Relaxed surfaces of PbRhCd2 (Fm-3m)

Miller indices refer to the conventional cell with roughly a = 6.8 Å. A slab's termination, or an adsorbate's site, needn't be the most stable one. Unless it was free, the lattice is the bulk crystal's, which may come from another functional.

A (311) slab (14 Cd, 7 Pb and 7 Rh atoms), relaxed in r2SCAN with the first 10 atoms held:
28
Lattice="4.88 0 0 -2.44 8.0925 0 0 0 28.4656" pbc="T T F"
Cd 0 7.357 11.892
Pb 0 4.414 12.412
Cd 0 1.471 12.932
Rh 2.44 6.621 13.452
Cd 2.44 3.678 13.973
Pb 2.44 0.736 14.493
Cd 0 5.885 15.013
Rh 0 2.943 15.533
Cd 0 0 16.054
Pb 2.44 5.15 16.574
Pb 2.44 1.391 6.41
Rh 0 1.187 7.574
Cd 0 3.936 7.67
Cd 2.44 6.696 8.609
Cd 2.44 0.224 9.13
Rh 0 5.607 9.752
Pb 0 2.042 10.073
Cd 2.44 4.415 10.274
Rh 2.44 1.988 11.592
Cd 2.44 2.073 17.123
Rh 0 7.43 17.909
Cd 0 4.359 18.023
Pb 0 1.177 18.93
Rh 2.44 3.674 19.312
Cd 2.44 6.34 19.295
Cd 0 3.995 20.828
Pb 0 7.082 20.798
Cd 2.44 1.904 21.239

A (111) slab (16 Cd, 8 Pb and 8 Rh atoms), relaxed in r2SCAN with the first 14 atoms held:
32
Lattice="4.88 0 0 0 8.4524 0 0 0 30.3579" pbc="T T F"
Cd 2.44 1.409 12.191
Cd 0 5.635 12.191
Rh 0 0 13.187
Rh 2.44 4.226 13.187
Cd 0 2.817 14.183
Cd 2.44 7.044 14.183
Pb 2.44 1.409 15.179
Pb 0 5.635 15.179
Cd 0 0 16.175
Cd 2.44 4.226 16.175
Rh 0 2.817 17.171
Rh 2.44 7.044 17.171
Cd 2.44 1.409 18.167
Cd 0 5.635 18.167
Cd 2.44 4.18 7.312
Cd 0 0.803 7.859
Pb 0 6.219 7.87
Rh 0 3.517 8.434
Rh 2.44 7.579 8.798
Cd 2.44 1.872 8.963
Pb 2.44 5.344 10.388
Cd 0 8.001 10.535
Pb 0 2.852 11.065
Pb 2.44 4.192 19.293
Cd 2.44 7.495 19.822
Pb 0 1.7 19.97
Cd 0 5.172 21.395
Rh 0 7.917 21.56
Rh 2.44 3.527 21.924
Pb 2.44 0.825 22.488
Cd 2.44 6.241 22.499
Cd 0 2.864 23.046

A (210) slab (28 Cd, 14 Pb and 14 Rh atoms), relaxed in r2SCAN with the first 20 atoms held:
56
Lattice="8.4524 0 0 -2.8175 12.6 0 0 0 25.2223" pbc="T T F"
Rh 2.817 2.52 11.068
Pb 4.226 5.67 11.068
Rh 5.635 8.82 11.068
Pb -1.409 11.97 11.068
Cd 0 1.89 11.84
Cd 1.409 5.04 11.84
Cd 2.817 8.19 11.84
Cd 4.226 11.34 11.84
Pb 5.635 1.26 12.611
Rh 7.044 4.41 12.611
Pb 0 7.56 12.611
Rh 1.409 10.71 12.611
Cd 2.817 0.63 13.383
Cd 4.226 3.78 13.383
Cd 5.635 6.93 13.383
Cd -1.409 10.08 13.383
Rh 0 0 14.154
Pb 1.409 3.15 14.154
Rh 2.817 6.3 14.154
Pb 4.226 9.45 14.154
Pb -1.371 9.799 6.834
Cd -0.554 6.424 7.635
Pb 1.61 8.821 7.583
Cd 3.278 6.077 7.673
Cd 7.211 2.938 8.101
Cd 0.464 0.627 8.214
Rh 5.634 5.133 8.524
Cd 5.349 7.829 8.565
Rh -0.334 11.434 8.679
Pb 3.98 1.075 9.005
Pb 1.726 3.847 8.995
Cd 4.913 10.644 9.014
Rh 1.456 6.72 9.612
Rh 6.608 0.583 9.815
Cd 2.096 10.847 9.919
Cd -0.289 8.992 9.975
Cd -1.07 5.857 10.381
Cd 5.7 3.201 10.46
Cd 1.07 9.263 14.842
Cd 2.753 11.919 14.762
Cd 0.289 6.128 15.247
Cd 6.357 4.273 15.304
Rh 4.662 1.937 15.407
Rh -1.456 8.4 15.611
Pb 7.29 1.445 16.217
Cd 3.54 4.476 16.208
Pb -1.726 11.273 16.228
Rh 0.334 3.686 16.544
Cd 3.103 7.291 16.657
Rh 2.818 9.987 16.698
Cd 2.353 1.893 17.008
Cd 1.241 12.182 17.121
Cd 5.174 9.043 17.549
Pb 6.842 6.299 17.639
Cd 0.554 8.696 17.587
Pb 1.371 5.321 18.388

A (100) slab (20 Cd, 10 Pb and 10 Rh atoms), relaxed in r2SCAN with the first 20 atoms held:
40
Lattice="6.9013 0 0 0 6.9013 0 0 0 31.6733" pbc="T T F"
Rh 0 0 12.386
Pb 3.451 0 12.386
Pb 0 3.451 12.386
Rh 3.451 3.451 12.386
Cd 1.725 1.725 14.111
Cd 5.176 1.725 14.111
Cd 1.725 5.176 14.111
Cd 5.176 5.176 14.111
Pb 0 0 15.837
Rh 3.451 0 15.837
Rh 0 3.451 15.837
Pb 3.451 3.451 15.837
Cd 1.725 1.725 17.562
Cd 5.176 1.725 17.562
Cd 1.725 5.176 17.562
Cd 5.176 5.176 17.562
Rh 0 0 19.287
Pb 3.451 0 19.287
Pb 0 3.451 19.287
Rh 3.451 3.451 19.287
Pb 5.653 0 7.876
Cd 1.725 1.725 7.896
Pb 4.699 3.451 7.876
Cd 1.725 5.176 7.896
Rh 3.374 0 9.237
Rh 0.077 3.451 9.237
Cd 5.176 1.725 10.556
Cd 5.176 5.176 10.556
Cd 1.725 1.725 10.721
Cd 1.725 5.176 10.721
Cd 1.725 1.725 20.952
Cd 1.725 5.176 20.952
Cd 5.176 1.725 21.117
Cd 5.176 5.176 21.117
Rh 3.374 0 22.437
Rh 0.077 3.451 22.437
Pb 5.653 0 23.797
Cd 1.725 1.725 23.777
Pb 4.699 3.451 23.797
Cd 1.725 5.176 23.777
